Relaxed structures: Co(0001) on SrHfO3(001) (orthorhombic perovskite structure)

The metal film is strained to fit the substrate, and the learned potential PET-MAD placed it. DFT then relaxed the substrate's upper half and the film's two nearest planes, with the rest of the film rigid.

The substrate's slab alone (16 Hf, 48 O and 16 Sr atoms), relaxed in r2SCAN+rVV10:
80
Lattice="0 8.1393 0 -11.5621 0 0 0 0 29.3484" pbc="T T F"
O -7.68 4.115 5.5
O -1.899 4.115 5.5
O -7.68 8.093 5.5
O -1.899 8.093 5.5
O -11.361 2.034 6.038
O -5.58 2.034 6.038
Sr -8.813 2.035 6.189
Sr -3.032 2.035 6.189
Sr -8.831 6.104 6.349
Sr -3.05 6.104 6.349
Hf -6.023 0.048 6.476
Hf -0.241 0.048 6.476
Hf -6.023 4.021 6.476
Hf -0.242 4.021 6.476
O -11.417 6.104 6.472
O -5.636 6.104 6.472
O -9.907 0.17 7.608
O -4.126 0.17 7.608
O -9.907 3.899 7.608
O -4.126 3.899 7.608
O -6.919 0.25 8.194
O -1.138 0.25 8.194
O -6.919 3.819 8.194
O -1.138 3.819 8.194
O -8.516 6.104 8.876
O -2.735 6.104 8.876
Sr -11.401 2.034 9.342
Sr -5.62 2.034 9.342
Hf -8.727 4.086 9.261
Hf -2.946 4.086 9.261
Sr -5.932 6.104 9.324
Sr -0.151 6.104 9.324
Hf -8.727 8.123 9.261
Hf -2.946 8.123 9.261
O -8.773 2.035 9.633
O -2.991 2.035 9.633
O -10.305 4.371 10.546
O -4.524 4.371 10.546
O -10.305 7.838 10.546
O -4.524 7.838 10.546
O -7.424 4.354 10.942
O -1.643 4.354 10.942
O -7.424 7.855 10.942
O -1.643 7.855 10.942
O -5.87 2.035 11.835
O -0.089 2.035 11.835
Sr -8.508 2.035 12.122
Sr -2.727 2.035 12.122
Sr -8.823 6.104 12.148
Sr -3.042 6.104 12.148
Hf -5.833 4.083 12.213
Hf -0.052 4.083 12.213
Hf -5.833 8.126 12.213
Hf -0.052 8.126 12.213
O -11.408 6.104 12.589
O -5.627 6.104 12.589
O -9.801 0.246 13.274
O -4.02 0.246 13.274
O -9.801 3.824 13.274
O -4.02 3.824 13.274
O -7.003 0.173 13.871
O -1.222 0.173 13.871
O -7.003 3.896 13.871
O -1.222 3.896 13.871
Hf -8.906 0.048 14.992
Hf -3.125 0.048 14.992
Hf -8.906 4.021 14.993
Hf -3.125 4.021 14.993
O -8.52 6.104 14.992
O -2.739 6.104 14.992
Sr -5.933 6.104 15.121
Sr -0.152 6.104 15.121
Sr -5.918 2.035 15.298
Sr -0.137 2.035 15.298
O -8.467 2.035 15.433
O -2.686 2.035 15.433
O -10.561 4.117 15.972
O -4.78 4.117 15.972
O -10.561 8.092 15.972
O -4.78 8.092 15.972

The strained film alone (80 Co atoms), relaxed in r2SCAN+rVV10:
80
Lattice="0 8.1393 0 -11.5621 0 0 0 0 29.3484" pbc="T T F"
Co -11.208 0.44 18.074
Co -8.896 0.44 18.074
Co -6.583 0.44 18.074
Co -4.271 0.44 18.074
Co -1.959 0.44 18.074
Co -10.052 2.475 18.074
Co -7.74 2.475 18.074
Co -5.427 2.475 18.074
Co -3.115 2.475 18.074
Co -0.802 2.475 18.074
Co -11.208 4.51 18.074
Co -8.896 4.51 18.074
Co -6.583 4.51 18.074
Co -4.271 4.51 18.074
Co -1.959 4.51 18.074
Co -10.052 6.545 18.074
Co -7.74 6.545 18.074
Co -5.427 6.545 18.074
Co -3.115 6.545 18.074
Co -0.802 6.545 18.074
Co -11.209 1.785 20.07
Co -8.896 1.785 20.07
Co -6.584 1.785 20.07
Co -4.271 1.785 20.07
Co -1.959 1.785 20.07
Co -10.053 3.82 20.07
Co -7.74 3.82 20.07
Co -5.428 3.82 20.07
Co -3.115 3.82 20.07
Co -0.803 3.82 20.07
Co -11.209 5.855 20.07
Co -8.896 5.855 20.07
Co -6.584 5.855 20.07
Co -4.271 5.855 20.07
Co -1.959 5.855 20.07
Co -10.053 7.89 20.07
Co -7.74 7.89 20.07
Co -5.428 7.89 20.07
Co -3.115 7.89 20.07
Co -0.803 7.89 20.07
Co -11.213 0.436 22.179
Co -8.9 0.436 22.179
Co -6.588 0.436 22.179
Co -4.276 0.436 22.179
Co -1.963 0.436 22.179
Co -10.057 2.471 22.179
Co -7.744 2.471 22.179
Co -5.432 2.471 22.179
Co -3.119 2.471 22.179
Co -0.807 2.471 22.179
Co -11.213 4.506 22.179
Co -8.9 4.506 22.179
Co -6.588 4.506 22.179
Co -4.276 4.506 22.179
Co -1.963 4.506 22.179
Co -10.057 6.541 22.179
Co -7.744 6.541 22.179
Co -5.432 6.541 22.179
Co -3.119 6.541 22.179
Co -0.807 6.541 22.179
Co -11.213 1.793 24.183
Co -8.9 1.793 24.183
Co -6.588 1.793 24.183
Co -4.276 1.793 24.183
Co -1.963 1.793 24.183
Co -10.057 3.828 24.183
Co -7.744 3.828 24.183
Co -5.432 3.828 24.183
Co -3.119 3.828 24.183
Co -0.807 3.828 24.183
Co -11.213 5.863 24.183
Co -8.9 5.863 24.183
Co -6.588 5.863 24.183
Co -4.276 5.863 24.183
Co -1.963 5.863 24.183
Co -10.057 7.897 24.183
Co -7.744 7.897 24.183
Co -5.432 7.897 24.183
Co -3.119 7.897 24.183
Co -0.807 7.897 24.183
